Relaxed structures: Ni3Sn4 with Al on 5 of 12 Sn sites

The cell and atoms relaxed within their starting symmetry. The learned potential PET-MAD chose the sites of any additives.

The crystal (Al5Ni9Sn7), relaxed in r2SCAN:
21
Lattice="6.4094 -0.1138 -0.0434 1.4542 6.677 0.0027 2.3312 1.6831 7.926" pbc="T T T"
Ni 6.405 -0.013 -0.009
Ni 7.111 2.224 0.841
Al 5.103 3.735 0.753
Sn 2.342 0.244 1.083
Sn 1.494 4.748 1.601
Ni 3.187 2.642 1.745
Al 5.228 1.029 1.891
Ni 3.962 4.882 2.597
Ni 4.702 7.358 3.441
Sn 7.615 2.164 3.464
Al 4.374 2.91 3.846
Al 6.034 5.322 3.797
Ni 5.578 0.883 4.386
Sn 2.646 5.903 4.463
Ni 6.321 3.327 5.229
Sn 4.937 7.386 6.008
Ni 7.036 5.619 6.086
Al 8.343 3.651 6.609
Sn 7.948 7.964 6.819
Sn 5.019 4.418 7.061
Ni 9.38 5.838 7.054
